Relaxed structures: Fm-3m Ca(111) on Pm-3m AuZn(111)

4 cells of Ca(111) on 3 of AuZn(111), with [1-10] along [1-21]; the film is strained by −2.1% and −2.1% in the plane and +0.4% along its normal. The learned potential PET-MAD placed the film on the substrate, for up to three pairs of terminations. DFT then relaxed up to 6 Å on each side of the interface, with the rest of the substrate held and the rest of the film rigid, and the same atoms of each slab alone.

The interface (Au21Ca16Zn21), relaxed in r2SCAN+rVV10:
58
Lattice="0 7.691 0 -6.6606 -3.8455 0 0 0 36" pbc="T T F"
Zn -6.658 1.278 6.557
Zn -2.218 1.277 6.557
Zn -4.438 5.123 6.557
Au -4.438 -0.005 7.14
Au -6.658 3.841 7.14
Au -2.217 3.841 7.14
Zn -6.657 -1.285 7.892
Zn -4.437 2.56 7.892
Zn -2.217 6.406 7.892
Au -2.222 1.274 9.202
Au -4.442 5.119 9.202
Au -0.002 5.119 9.202
Zn -4.443 -0.005 9.92
Zn -2.222 3.841 9.92
Zn -0.002 7.686 9.92
Au -4.444 2.559 10.814
Au -0.003 2.559 10.814
Au -2.223 6.404 10.814
Zn -4.44 -2.564 11.788
Zn -2.22 1.282 11.788
Zn 0 5.127 11.788
Au -4.44 0 12.695
Au 0 0 12.695
Au -2.22 3.845 12.695
Zn -6.635 -1.268 13.584
Zn -4.472 2.577 13.58
Zn -2.22 6.38 13.587
Au -2.225 1.284 14.354
Au -6.66 1.278 14.557
Au -4.439 5.12 14.552
Zn -4.398 0.015 15.383
Zn -0.053 0.022 15.386
Zn -2.221 3.789 15.387
Au -6.566 -1.218 16.362
Au -4.559 2.625 16.353
Au -2.248 6.273 16.368
Zn -2.235 1.272 16.896
Zn -0.021 5.132 17.347
Zn -4.471 -2.57 17.357
Au -0.281 0.138 18.116
Au -4.208 0.156 18.109
Au -2.236 3.536 18.113
Ca -6.179 -0.992 19.65
Ca -4.956 2.848 19.642
Ca -2.25 5.821 19.646
Ca -2.24 1.273 20.091
Ca -4.469 -2.578 23.048
Ca -4.482 1.169 23.188
Ca -1.216 3.251 23.19
Ca -1.048 7.071 23.189
Ca -3.358 -0.656 26.402
Ca -0.028 1.267 26.402
Ca -3.358 3.19 26.402
Ca -0.028 5.112 26.402
Ca -5.576 -0.653 29.566
Ca -2.246 1.269 29.566
Ca -5.576 3.192 29.566
Ca -2.246 5.115 29.566

The strained slab of Fm-3m Ca(111) alone (Ca16), relaxed in r2SCAN+rVV10:
16
Lattice="0 7.691 0 -6.6606 -3.8455 0 0 0 23.04" pbc="T T F"
Ca -5.593 -0.658 6.766
Ca -2.26 1.267 6.755
Ca -5.588 3.188 6.766
Ca -2.26 5.114 6.767
Ca -4.471 -2.582 9.914
Ca -1.145 -0.661 9.911
Ca -4.471 1.268 9.911
Ca -1.138 3.184 9.912
Ca -3.358 -0.667 13.121
Ca -0.027 1.256 13.121
Ca -3.358 3.179 13.121
Ca -0.027 5.101 13.121
Ca -5.576 -0.664 16.285
Ca -2.246 1.259 16.285
Ca -5.576 3.181 16.285
Ca -2.246 5.104 16.285

The interface (Au21Ca16Zn21), relaxed in r2SCAN+rVV10:
58
Lattice="0 7.691 0 -6.6606 -3.8455 0 0 0 36" pbc="T T F"
Au -6.658 -1.286 6.532
Au -4.438 2.559 6.532
Au -2.218 6.405 6.532
Zn -6.659 1.279 6.938
Zn -2.218 1.279 6.938
Zn -4.439 5.125 6.938
Au -4.44 -0.005 7.907
Au -2.22 3.841 7.907
Au 0 7.686 7.907
Zn -2.226 -1.285 9.082
Zn -4.446 2.561 9.082
Zn -0.006 2.561 9.082
Au -4.446 -2.567 9.817
Au -2.225 1.279 9.817
Au -0.005 5.124 9.817
Zn -4.444 0 10.718
Zn -0.003 0.001 10.718
Zn -2.223 3.846 10.718
Au -2.22 -1.282 11.679
Au -4.44 2.564 11.679
Au 0 2.564 11.679
Zn -4.44 -2.564 12.585
Zn -2.22 1.282 12.585
Zn 0 5.127 12.585
Au -4.4 0.02 13.495
Au -6.652 3.804 13.493
Au -2.247 3.861 13.491
Zn -6.652 -1.283 14.263
Zn -4.423 2.563 14.562
Zn -2.205 6.403 14.554
Au -4.44 -2.554 15.203
Au -6.641 1.267 15.207
Au -2.189 1.277 15.207
Zn -4.306 0.075 16.371
Zn -6.656 3.706 16.368
Zn -2.334 3.923 16.373
Au -6.655 -1.273 16.853
Au -2.214 -1.273 17.628
Au -4.435 2.57 17.618
Zn -4.626 -2.453 17.823
Zn -6.644 1.063 17.832
Zn -2.014 1.402 17.829
Ca -3.762 0.394 19.763
Ca -6.655 3.081 19.768
Ca -2.867 4.224 19.753
Ca -6.643 -1.283 19.93
Ca -5.601 0.683 23.138
Ca -2.199 2.457 23.134
Ca -5.442 4.525 23.138
Ca -2.19 6.398 23.095
Ca -4.406 -1.296 26.377
Ca -1.075 0.627 26.377
Ca -4.406 2.55 26.377
Ca -1.075 4.473 26.377
Ca -6.624 -1.293 29.541
Ca -3.294 0.63 29.541
Ca -6.624 2.552 29.541
Ca -3.294 4.475 29.541
